Relaxed structures from a DFT study of interstitial H at the Σ5 (310)[001] symmetric tilt grain boundary in CsCl-type RuAl

They can include metastable forms and reference structures, such as a clean host or a free molecule. Learned potentials proposed many of the starting structures, and made any amorphous part.

A periodic cell (Al78HRu78), relaxed in r2SCAN with the first 24 atoms held:
157
Lattice="8.9491 0 0 0 9.4332 0 0 0 25.0331" pbc="T T T"
Ru 1.492 8.683 0.612
Ru 4.475 8.683 0.612
Ru 7.458 8.683 0.612
Al 0 4.099 0.861
Al 2.983 4.099 0.861
Al 5.966 4.099 0.861
Ru 1.492 5.923 1.692
Ru 4.475 5.923 1.692
Ru 7.458 5.923 1.692
Al 0 0.98 1.961
Al 2.983 0.98 1.961
Al 5.966 0.98 1.961
Al 0 8.631 23.527
Al 2.983 8.631 23.527
Al 5.966 8.631 23.527
Ru 1.492 3.82 23.87
Ru 4.475 3.82 23.87
Ru 7.458 3.82 23.87
Al 0 1.786 24.472
Al 2.983 1.786 24.472
Al 5.966 1.786 24.472
Ru 0 6.539 24.729
Ru 2.983 6.539 24.729
Ru 5.966 6.539 24.729
Ru 1.492 2.958 2.54
Ru 4.475 2.958 2.541
Ru 7.458 2.958 2.541
Al 0 7.75 2.631
Al 2.983 7.75 2.631
Al 5.966 7.75 2.631
Al 0.001 4.807 3.62
Al 2.982 4.807 3.62
Al 5.966 4.807 3.62
Ru 1.492 0.099 3.684
Ru 4.474 0.099 3.685
Ru 7.458 0.099 3.685
Al 0.003 2.027 4.536
Al 2.982 2.027 4.536
Al 5.967 2.027 4.537
Ru 1.492 6.716 4.486
Ru 4.473 6.714 4.483
Ru 7.459 6.714 4.483
Ru 1.492 3.869 5.484
Ru 4.474 3.869 5.482
Ru 7.46 3.869 5.482
Al 0.002 8.548 5.549
Al 2.982 8.548 5.549
Al 5.967 8.547 5.546
Ru 1.493 1.035 6.432
Ru 4.473 1.034 6.426
Ru 7.462 1.034 6.426
Al 0.003 5.79 6.366
Al 2.982 5.79 6.365
Al 5.967 5.79 6.364
Al 0.005 2.882 7.384
Al 2.981 2.882 7.384
Al 5.968 2.885 7.374
Ru 1.493 7.619 7.422
Ru 4.474 7.617 7.408
Ru 7.46 7.617 7.408
Ru 1.494 4.818 8.237
Ru 4.474 4.816 8.23
Ru 7.462 4.816 8.23
Al 0.01 0.102 8.304
Al 2.977 0.102 8.304
Al 5.968 0.107 8.288
Ru 4.48 1.974 9.331
Ru 7.457 1.974 9.331
Al 0.005 6.601 9.294
Al 2.982 6.601 9.294
Al 5.968 6.592 9.286
Ru 1.494 1.969 9.362
Al 0.007 3.933 9.998
Al 2.98 3.933 9.998
Al 5.969 3.92 9.985
Ru 1.494 8.47 10.25
Ru 4.482 8.476 10.177
Ru 7.455 8.475 10.177
Al 3.026 0.825 11.012
Al 5.969 0.804 11.016
Al 8.911 0.825 11.012
Ru 1.494 5.608 11.347
Ru 4.491 5.567 11.33
Ru 7.446 5.567 11.33
Al 5.968 7.627 11.946
H 1.493 8.912 11.939
Al 3.089 7.572 11.954
Al 8.847 7.572 11.955
Ru 0.012 2.923 12.21
Ru 2.972 2.923 12.21
Ru 5.967 2.908 12.203
Ru 4.472 0.753 13.142
Ru 7.466 0.754 13.142
Ru 1.494 0.855 13.179
Al 0 5.33 13.385
Al 2.987 5.329 13.385
Al 5.968 5.343 13.388
Ru 1.493 3.521 14.234
Ru 4.481 3.516 14.215
Ru 7.454 3.516 14.215
Al 0.005 8.47 14.47
Al 2.982 8.47 14.47
Al 5.969 8.46 14.475
Ru 1.494 6.492 15.047
Ru 4.476 6.487 15.067
Ru 7.461 6.487 15.067
Al 2.996 1.697 15.171
Al 5.968 1.686 15.157
Al 8.94 1.697 15.171
Al 0.001 4.637 16.143
Al 2.986 4.637 16.143
Al 5.968 4.637 16.14
Ru 1.494 9.34 16.206
Ru 4.477 9.333 16.208
Ru 7.46 9.333 16.208
Ru 1.494 2.726 17.013
Ru 4.48 2.727 17.011
Ru 7.457 2.727 17.011
Al 0.005 7.407 17.053
Al 2.982 7.407 17.053
Al 5.968 7.406 17.057
Ru 1.493 5.567 18.009
Ru 4.476 5.566 18.011
Ru 7.46 5.566 18.012
Al 0.001 0.887 18.068
Al 2.986 0.887 18.068
Al 5.968 0.886 18.068
Al 0.001 3.644 18.893
Al 2.985 3.644 18.893
Al 5.967 3.645 18.894
Ru 1.492 8.395 18.947
Ru 4.475 8.395 18.948
Ru 7.459 8.395 18.948
Ru 1.492 1.812 19.931
Ru 4.475 1.812 19.93
Ru 7.458 1.812 19.93
Al 0.001 6.547 19.911
Al 2.984 6.547 19.911
Al 5.967 6.547 19.911
Ru 1.492 4.611 20.762
Ru 4.475 4.611 20.762
Ru 7.458 4.611 20.762
Al 0 9.32 20.818
Al 2.983 9.32 20.818
Al 5.967 9.32 20.818
Al 0 2.828 21.819
Al 2.984 2.828 21.819
Al 5.966 2.828 21.819
Ru 1.492 7.451 21.869
Ru 4.475 7.45 21.87
Ru 7.458 7.45 21.87
Al 0 5.489 22.533
Al 2.983 5.489 22.533
Al 5.966 5.489 22.533
Ru 1.492 0.954 22.7
Ru 4.475 0.954 22.7
Ru 7.458 0.954 22.7

A periodic cell (Al78HRu78), relaxed in r2SCAN with the first 24 atoms held:
157
Lattice="8.9491 0 0 0 9.4332 0 0 0 25.0331" pbc="T T T"
Ru 1.492 8.683 0.612
Ru 4.475 8.683 0.612
Ru 7.458 8.683 0.612
Al 0 4.099 0.861
Al 2.983 4.099 0.861
Al 5.966 4.099 0.861
Ru 1.492 5.923 1.692
Ru 4.475 5.923 1.692
Ru 7.458 5.923 1.692
Al 0 0.98 1.961
Al 2.983 0.98 1.961
Al 5.966 0.98 1.961
Al 0 8.631 23.527
Al 2.983 8.631 23.527
Al 5.966 8.631 23.527
Ru 1.492 3.82 23.87
Ru 4.475 3.82 23.87
Ru 7.458 3.82 23.87
Al 0 1.786 24.472
Al 2.983 1.786 24.472
Al 5.966 1.786 24.472
Ru 0 6.539 24.729
Ru 2.983 6.539 24.729
Ru 5.966 6.539 24.729
Ru 1.492 2.959 2.542
Ru 4.475 2.958 2.541
Ru 7.458 2.958 2.541
Al 0.001 7.752 2.629
Al 2.982 7.752 2.629
Al 5.966 7.751 2.63
Al 0.001 4.808 3.62
Al 2.983 4.808 3.62
Al 5.966 4.809 3.619
Ru 1.492 0.103 3.685
Ru 4.474 0.102 3.685
Ru 7.458 0.102 3.685
Al 0.001 2.031 4.536
Al 2.983 2.031 4.536
Al 5.967 2.03 4.536
Ru 1.492 6.717 4.483
Ru 4.473 6.718 4.481
Ru 7.46 6.718 4.481
Ru 1.492 3.873 5.486
Ru 4.476 3.872 5.484
Ru 7.458 3.872 5.484
Al 0.003 8.553 5.546
Al 2.982 8.553 5.546
Al 5.967 8.553 5.544
Ru 1.493 1.042 6.429
Ru 4.475 1.04 6.427
Ru 7.46 1.04 6.427
Al 0.004 5.794 6.365
Al 2.981 5.794 6.365
Al 5.967 5.8 6.354
Al 0.001 2.89 7.384
Al 2.986 2.89 7.384
Al 5.968 2.884 7.385
Ru 1.493 7.622 7.408
Ru 4.476 7.623 7.404
Ru 7.459 7.624 7.404
Ru 1.494 4.823 8.246
Ru 4.486 4.829 8.222
Ru 7.451 4.829 8.222
Al 0.003 0.11 8.3
Al 2.985 0.11 8.3
Al 5.968 0.111 8.298
Ru 1.494 1.978 9.341
Ru 4.479 1.978 9.349
Ru 7.459 1.978 9.348
Al 2.99 6.61 9.291
Al 5.968 6.613 9.294
Al 8.946 6.61 9.291
Al 3.027 3.947 9.978
Al 5.969 3.946 10.005
Al 8.91 3.947 9.978
Ru 1.494 8.472 10.187
Ru 4.478 8.482 10.182
Ru 7.46 8.481 10.181
Al 0.004 0.799 11.016
Al 2.985 0.799 11.017
Al 5.969 0.804 11.017
Ru 1.494 5.596 11.344
Ru 4.48 5.621 11.338
Ru 7.457 5.621 11.338
H 1.494 3.716 11.596
Al 2.989 7.652 11.961
Al 5.969 7.655 11.959
Al 8.948 7.652 11.961
Ru 3.032 2.912 12.192
Ru 5.967 2.906 12.215
Ru 8.901 2.912 12.192
Ru 1.495 0.728 13.137
Ru 4.481 0.753 13.139
Ru 7.458 0.752 13.139
Al 3.003 5.34 13.393
Al 5.969 5.34 13.382
Al 8.933 5.341 13.393
Ru 1.493 3.51 14.228
Ru 4.484 3.506 14.231
Ru 7.451 3.506 14.231
Al 0.004 8.45 14.482
Al 2.984 8.45 14.482
Al 5.969 8.452 14.483
Al 0.005 1.678 15.147
Al 2.982 1.679 15.146
Ru 1.494 6.474 15.067
Ru 4.48 6.478 15.075
Ru 7.457 6.478 15.076
Al 5.968 1.675 15.159
Al 0.003 4.625 16.144
Al 2.984 4.625 16.144
Al 5.968 4.626 16.149
Ru 1.494 9.331 16.21
Ru 4.476 9.33 16.21
Ru 7.461 9.33 16.21
Ru 1.494 2.715 17.008
Ru 4.476 2.715 17.009
Ru 7.461 2.715 17.009
Al 0.004 7.4 17.061
Al 2.983 7.4 17.061
Al 5.968 7.402 17.064
Ru 1.494 5.558 18.014
Ru 4.475 5.559 18.014
Ru 7.46 5.559 18.014
Al 0.002 0.88 18.071
Al 2.984 0.88 18.071
Al 5.968 0.88 18.07
Al 0.002 3.636 18.891
Al 2.984 3.636 18.891
Al 5.967 3.637 18.891
Ru 1.493 8.39 18.951
Ru 4.475 8.39 18.951
Ru 7.459 8.39 18.951
Ru 1.492 1.809 19.93
Ru 4.476 1.808 19.931
Ru 7.458 1.808 19.931
Al 0.001 6.542 19.913
Al 2.984 6.542 19.913
Al 5.967 6.542 19.912
Ru 1.492 4.607 20.762
Ru 4.475 4.607 20.762
Ru 7.458 4.607 20.762
Al 0.001 9.318 20.82
Al 2.983 9.318 20.82
Al 5.967 9.317 20.82
Al 0.001 2.826 21.819
Al 2.983 2.826 21.819
Al 5.967 2.826 21.82
Ru 1.492 7.448 21.871
Ru 4.475 7.448 21.871
Ru 7.458 7.448 21.871
Al 0 5.487 22.533
Al 2.984 5.487 22.533
Al 5.966 5.487 22.533
Ru 1.492 0.953 22.7
Ru 4.475 0.953 22.7
Ru 7.458 0.953 22.7

A slab (Al78HRu78, net moment 1.2 μB), relaxed in r2SCAN with the first 24 atoms held:
157
Lattice="8.9491 0 0 0 9.4332 0 0 0 37.64" pbc="T T F"
Al 0.002 8.624 17.707
Al 2.985 8.624 17.707
Al 5.968 8.624 17.707
Ru 1.493 3.805 18.046
Ru 4.476 3.805 18.046
Ru 7.459 3.805 18.046
Al 0.002 1.776 18.647
Al 2.985 1.776 18.647
Al 5.968 1.776 18.647
Ru 0.002 6.536 18.913
Ru 2.985 6.536 18.913
Ru 5.968 6.536 18.913
Ru 1.493 8.679 19.827
Ru 4.476 8.679 19.827
Ru 7.459 8.679 19.827
Al 0.002 4.094 20.071
Al 2.985 4.094 20.071
Al 5.968 4.094 20.071
Ru 1.493 5.921 20.908
Ru 4.476 5.921 20.908
Ru 7.459 5.921 20.908
Al 0.002 0.979 21.171
Al 2.985 0.979 21.171
Al 5.968 0.979 21.171
H 1.497 2.956 5.255
Ru 5.967 2.735 6.465
Ru 0.149 2.773 6.463
Ru 2.843 2.771 6.465
Ru 1.494 0.961 7.55
Ru 4.437 0.978 7.469
Ru 7.501 0.979 7.469
Al 0.005 5.36 7.615
Al 2.983 5.359 7.615
Al 5.968 5.386 7.601
Ru 1.494 3.537 8.443
Ru 4.482 3.548 8.376
Ru 7.456 3.548 8.375
Al 0.008 8.407 8.428
Al 2.98 8.407 8.429
Al 5.969 8.426 8.415
Ru 1.494 6.478 9.237
Ru 4.476 6.497 9.221
Ru 7.462 6.497 9.221
Al 5.969 1.699 9.412
Al 3.001 1.703 9.45
Al 8.936 1.702 9.45
Al 3.002 4.646 10.34
Al 5.969 4.645 10.322
Al 8.934 4.646 10.34
Ru 1.494 9.277 10.322
Ru 4.481 9.278 10.313
Ru 7.456 9.278 10.313
Ru 1.493 2.737 11.226
Ru 4.482 2.734 11.219
Ru 7.454 2.733 11.219
Al 0 7.403 11.213
Al 2.988 7.403 11.213
Al 5.968 7.401 11.207
Al 0 0.844 12.195
Al 2.987 0.844 12.195
Al 5.968 0.845 12.192
Ru 1.493 5.557 12.199
Ru 4.48 5.558 12.2
Ru 7.456 5.558 12.2
Al -0.001 3.639 13.098
Al 2.987 3.639 13.098
Al 5.968 3.638 13.1
Ru 1.494 8.38 13.119
Ru 4.477 8.381 13.114
Ru 7.459 8.381 13.114
Ru 1.493 1.783 14.086
Ru 4.476 1.783 14.085
Ru 7.459 1.783 14.085
Al 0.001 6.535 14.092
Al 2.985 6.535 14.092
Al 5.968 6.537 14.094
Ru 1.493 4.601 14.954
Ru 4.476 4.602 14.955
Ru 7.459 4.602 14.955
Al 0.001 9.306 14.993
Al 2.986 9.305 14.993
Al 5.968 9.307 14.993
Al 0.001 2.809 15.984
Al 2.986 2.809 15.984
Al 5.968 2.809 15.983
Ru 1.493 7.439 16.049
Ru 4.476 7.439 16.048
Ru 7.459 7.44 16.048
Al 0.002 5.479 16.72
Al 2.984 5.479 16.721
Al 5.968 5.479 16.721
Ru 1.493 0.942 16.872
Ru 4.476 0.942 16.873
Ru 7.46 0.942 16.873
Ru 1.493 2.96 21.757
Ru 4.476 2.96 21.758
Ru 7.459 2.96 21.758
Al 0.002 7.744 21.859
Al 2.985 7.744 21.859
Al 5.968 7.744 21.859
Al 0.002 4.818 22.831
Al 2.985 4.818 22.831
Al 5.968 4.818 22.831
Ru 1.493 0.104 22.896
Ru 4.476 0.104 22.896
Ru 7.459 0.104 22.896
Ru 1.493 6.716 23.721
Ru 4.476 6.716 23.721
Ru 7.459 6.716 23.721
Al 0.002 2.025 23.753
Al 2.985 2.025 23.753
Al 5.968 2.025 23.753
Ru 1.494 3.871 24.693
Ru 4.477 3.871 24.693
Ru 7.46 3.871 24.693
Al 0.002 8.561 24.753
Al 2.985 8.561 24.753
Al 5.968 8.561 24.753
Al 0.003 5.782 25.607
Al 2.986 5.782 25.607
Al 5.969 5.782 25.607
Ru 1.494 1.042 25.653
Ru 4.477 1.042 25.653
Ru 7.46 1.042 25.653
Al 0.003 2.914 26.589
Al 2.986 2.914 26.589
Al 5.969 2.914 26.589
Ru 1.494 7.639 26.612
Ru 4.477 7.639 26.612
Ru 7.46 7.639 26.612
Al 0.004 0.091 27.541
Al 2.987 0.091 27.541
Al 5.97 0.091 27.541
Ru 1.495 4.809 27.464
Ru 4.478 4.809 27.464
Ru 7.461 4.809 27.464
Ru 1.496 2.013 28.548
Ru 4.479 2.013 28.548
Ru 7.462 2.013 28.548
Al 0.003 6.653 28.464
Al 2.986 6.653 28.464
Al 5.969 6.653 28.464
Al 0.004 3.894 29.334
Al 2.987 3.894 29.334
Al 5.97 3.894 29.334
Ru 1.496 8.554 29.495
Ru 4.479 8.554 29.495
Ru 7.462 8.554 29.495
Al 0.003 0.944 30.169
Al 2.986 0.944 30.169
Al 5.969 0.944 30.169
Ru 1.496 5.667 30.341
Ru 4.479 5.667 30.341
Ru 7.462 5.667 30.341
Al 0.003 7.44 31.14
Al 2.986 7.44 31.14
Al 5.969 7.44 31.14

A slab (Al78HRu78, net moment 4.2 μB), relaxed in r2SCAN with the first 24 atoms held:
157
Lattice="8.9491 0 0 0 9.4332 0 0 0 37.64" pbc="T T F"
Al 0.002 8.624 17.707
Al 2.985 8.624 17.707
Al 5.968 8.624 17.707
Ru 1.493 3.805 18.046
Ru 4.476 3.805 18.046
Ru 7.459 3.805 18.046
Al 0.002 1.776 18.647
Al 2.985 1.776 18.647
Al 5.968 1.776 18.647
Ru 0.002 6.536 18.913
Ru 2.985 6.536 18.913
Ru 5.968 6.536 18.913
Ru 1.493 8.679 19.827
Ru 4.476 8.679 19.827
Ru 7.459 8.679 19.827
Al 0.002 4.094 20.071
Al 2.985 4.094 20.071
Al 5.968 4.094 20.071
Ru 1.493 5.921 20.908
Ru 4.476 5.921 20.908
Ru 7.459 5.921 20.908
Al 0.002 0.979 21.171
Al 2.985 0.979 21.171
Al 5.968 0.979 21.171
Ru 0.004 2.754 6.496
Ru 2.987 2.754 6.495
Ru 5.97 2.753 6.495
Ru 1.496 0.965 7.484
Ru 4.479 0.965 7.483
Ru 7.462 0.965 7.483
Al 0.003 5.383 7.596
Al 2.986 5.383 7.596
Al 5.969 5.384 7.596
Ru 1.494 3.552 8.397
Ru 4.478 3.552 8.397
Ru 7.46 3.552 8.397
Al 0.003 8.408 8.424
Al 2.986 8.408 8.424
Al 5.969 8.408 8.424
Ru 1.495 6.485 9.228
Ru 4.478 6.485 9.228
Ru 7.461 6.485 9.228
Al 0.003 1.701 9.443
Al 2.986 1.701 9.443
Al 5.969 1.7 9.443
Al 0.003 4.644 10.338
Al 2.986 4.644 10.338
Al 5.969 4.644 10.338
Ru 1.495 9.275 10.314
Ru 4.478 9.275 10.314
Ru 7.461 9.275 10.314
Ru 1.494 2.732 11.223
Ru 4.477 2.732 11.223
Ru 7.46 2.732 11.223
Al 0.003 7.4 11.211
Al 2.986 7.4 11.211
Al 5.969 7.4 11.211
Al 0.003 0.842 12.195
Al 2.986 0.842 12.195
Al 5.969 0.842 12.195
Ru 1.494 5.555 12.201
Ru 4.477 5.556 12.201
Ru 7.46 5.556 12.201
Al 0.002 3.637 13.101
Al 2.985 3.637 13.101
Al 5.968 3.637 13.101
Ru 1.494 8.379 13.116
Ru 4.477 8.379 13.116
Ru 7.46 8.379 13.116
Ru 1.494 1.782 14.085
Ru 4.476 1.782 14.085
Ru 7.46 1.782 14.085
Al 0.002 6.535 14.093
Al 2.985 6.535 14.093
Al 5.968 6.535 14.093
Ru 1.493 4.601 14.955
Ru 4.476 4.601 14.955
Ru 7.459 4.601 14.955
Al 0.002 9.305 14.993
Al 2.985 9.305 14.993
Al 5.968 9.305 14.993
Al 0.002 2.809 15.983
Al 2.985 2.809 15.983
Al 5.968 2.809 15.983
Ru 1.493 7.439 16.049
Ru 4.476 7.439 16.049
Ru 7.459 7.439 16.049
Al 0.002 5.479 16.721
Al 2.985 5.479 16.721
Al 5.968 5.479 16.721
Ru 1.494 0.942 16.872
Ru 4.477 0.942 16.872
Ru 7.46 0.942 16.872
Ru 1.493 2.96 21.758
Ru 4.476 2.96 21.758
Ru 7.459 2.96 21.758
Al 0.002 7.743 21.859
Al 2.984 7.743 21.86
Al 5.968 7.743 21.86
Al 0.002 4.818 22.832
Al 2.985 4.818 22.832
Al 5.968 4.818 22.832
Ru 1.493 0.103 22.895
Ru 4.476 0.103 22.896
Ru 7.459 0.103 22.895
Ru 1.493 6.715 23.723
Ru 4.476 6.714 23.723
Ru 7.459 6.714 23.723
Al 0.002 2.027 23.751
Al 2.985 2.027 23.751
Al 5.968 2.027 23.751
Ru 1.494 3.872 24.694
Ru 4.477 3.872 24.694
Ru 7.459 3.872 24.694
Al 0.002 8.561 24.753
Al 2.984 8.56 24.753
Al 5.969 8.56 24.753
Ru 1.495 1.043 25.646
Ru 4.478 1.043 25.648
Ru 7.46 1.043 25.646
Al 0.003 5.777 25.614
Al 2.986 5.777 25.613
Al 5.969 5.777 25.613
Al 0.003 2.916 26.585
Al 2.987 2.919 26.589
Al 5.968 2.919 26.589
Ru 1.492 7.637 26.612
Ru 4.477 7.637 26.608
Ru 7.463 7.637 26.611
Al 0.003 0.09 27.533
Al 2.989 0.091 27.532
Al 5.967 0.091 27.532
Ru 1.495 4.808 27.48
Ru 4.478 4.81 27.48
Ru 7.461 4.808 27.48
Ru 1.498 2.004 28.53
Ru 4.478 2.014 28.538
Ru 7.458 2.005 28.532
Al 0.003 6.652 28.48
Al 2.978 6.66 28.46
Al 5.977 6.66 28.46
Al 0.004 3.869 29.326
Al 2.979 3.887 29.365
Al 5.976 3.888 29.365
Ru 1.499 8.562 29.49
Ru 4.478 8.564 29.486
Ru 7.457 8.563 29.49
Al 0.004 0.953 30.158
Al 2.987 0.954 30.163
Al 5.967 0.954 30.163
Ru 4.478 5.691 30.319
Ru 1.49 5.665 30.39
Ru 7.468 5.665 30.388
H 0.005 4.824 31.034
Al 0.002 7.493 31.128
Al 2.994 7.461 31.141
Al 5.962 7.459 31.14

A slab (Al78HRu78, net moment 2.9 μB), relaxed in r2SCAN with the first 24 atoms held:
157
Lattice="8.9491 0 0 0 9.4332 0 0 0 37.64" pbc="T T F"
Al 0.002 8.624 17.707
Al 2.985 8.624 17.707
Al 5.968 8.624 17.707
Ru 1.493 3.805 18.046
Ru 4.476 3.805 18.046
Ru 7.459 3.805 18.046
Al 0.002 1.776 18.647
Al 2.985 1.776 18.647
Al 5.968 1.776 18.647
Ru 0.002 6.536 18.913
Ru 2.985 6.536 18.913
Ru 5.968 6.536 18.913
Ru 1.493 8.679 19.827
Ru 4.476 8.679 19.827
Ru 7.459 8.679 19.827
Al 0.002 4.094 20.071
Al 2.985 4.094 20.071
Al 5.968 4.094 20.071
Ru 1.493 5.921 20.908
Ru 4.476 5.921 20.908
Ru 7.459 5.921 20.908
Al 0.002 0.979 21.171
Al 2.985 0.979 21.171
Al 5.968 0.979 21.171
Ru 0.004 2.843 6.473
Ru 2.982 2.777 6.494
Ru 5.976 2.777 6.494
H 0.003 0.077 6.892
Ru 1.509 0.99 7.448
Ru 7.448 0.99 7.448
Ru 4.478 0.98 7.503
Al 0.002 5.38 7.593
Al 2.986 5.373 7.601
Al 5.968 5.373 7.601
Ru 4.477 3.545 8.411
Ru 1.495 3.554 8.412
Ru 7.459 3.554 8.413
Al 2.986 8.412 8.41
Al 5.969 8.412 8.41
Al 0.003 8.382 8.453
Ru 1.498 6.485 9.228
Ru 4.478 6.488 9.229
Ru 7.457 6.484 9.229
Al 0.003 1.701 9.43
Al 2.987 1.701 9.445
Al 5.968 1.701 9.445
Al 0.003 4.649 10.338
Al 2.987 4.645 10.341
Al 5.966 4.645 10.342
Ru 1.494 9.277 10.304
Ru 4.478 9.274 10.312
Ru 7.461 9.277 10.304
Ru 1.493 2.732 11.223
Ru 4.477 2.733 11.229
Ru 7.461 2.732 11.223
Al 0.003 7.401 11.213
Al 2.984 7.402 11.209
Al 5.97 7.402 11.209
Al 0.003 0.841 12.19
Al 2.985 0.842 12.193
Al 5.969 0.842 12.193
Ru 1.494 5.557 12.203
Ru 4.477 5.557 12.203
Ru 7.46 5.556 12.203
Al 0.002 3.637 13.101
Al 2.984 3.637 13.102
Al 5.969 3.637 13.101
Ru 1.494 8.381 13.113
Ru 4.477 8.38 13.114
Ru 7.459 8.381 13.113
Ru 1.493 1.782 14.085
Ru 4.476 1.782 14.086
Ru 7.46 1.782 14.085
Al 0.002 6.537 14.093
Al 2.985 6.537 14.094
Al 5.968 6.537 14.094
Ru 1.493 4.602 14.956
Ru 4.476 4.602 14.955
Ru 7.46 4.602 14.956
Al 0.002 9.305 14.992
Al 2.985 9.305 14.992
Al 5.968 9.305 14.992
Al 0.002 2.809 15.984
Al 2.985 2.809 15.983
Al 5.968 2.809 15.983
Ru 1.493 7.44 16.047
Ru 4.476 7.439 16.049
Ru 7.459 7.44 16.048
Al 0.002 5.48 16.721
Al 2.985 5.479 16.721
Al 5.968 5.479 16.721
Ru 1.494 0.942 16.872
Ru 4.476 0.942 16.872
Ru 7.46 0.942 16.872
Ru 1.493 2.96 21.758
Ru 4.476 2.96 21.758
Ru 7.46 2.96 21.758
Al 0.002 7.744 21.859
Al 2.985 7.744 21.859
Al 5.968 7.744 21.859
Al 0.002 4.818 22.831
Al 2.985 4.818 22.831
Al 5.968 4.818 22.831
Ru 1.493 0.104 22.896
Ru 4.476 0.104 22.896
Ru 7.459 0.104 22.896
Ru 1.493 6.716 23.721
Ru 4.476 6.716 23.721
Ru 7.459 6.716 23.721
Al 0.002 2.025 23.753
Al 2.985 2.025 23.753
Al 5.968 2.025 23.753
Ru 1.494 3.871 24.693
Ru 4.477 3.871 24.693
Ru 7.46 3.871 24.693
Al 0.002 8.561 24.753
Al 2.985 8.561 24.753
Al 5.968 8.561 24.753
Al 0.003 5.782 25.607
Al 2.986 5.782 25.607
Al 5.969 5.782 25.607
Ru 1.494 1.042 25.653
Ru 4.477 1.042 25.653
Ru 7.46 1.042 25.653
Al 0.003 2.914 26.589
Al 2.986 2.914 26.589
Al 5.969 2.914 26.589
Ru 1.494 7.639 26.612
Ru 4.477 7.639 26.612
Ru 7.46 7.639 26.612
Al 0.004 0.091 27.541
Al 2.987 0.091 27.541
Al 5.97 0.091 27.541
Ru 1.495 4.809 27.464
Ru 4.478 4.809 27.464
Ru 7.461 4.809 27.464
Ru 1.496 2.013 28.548
Ru 4.479 2.013 28.548
Ru 7.462 2.013 28.548
Al 0.003 6.653 28.464
Al 2.986 6.653 28.464
Al 5.969 6.653 28.464
Al 0.004 3.894 29.334
Al 2.987 3.894 29.334
Al 5.97 3.894 29.334
Ru 1.496 8.554 29.495
Ru 4.479 8.554 29.495
Ru 7.462 8.554 29.495
Al 0.003 0.944 30.169
Al 2.986 0.944 30.169
Al 5.969 0.944 30.169
Ru 1.496 5.667 30.341
Ru 4.479 5.667 30.341
Ru 7.462 5.667 30.341
Al 0.003 7.44 31.14
Al 2.986 7.44 31.14
Al 5.969 7.44 31.14
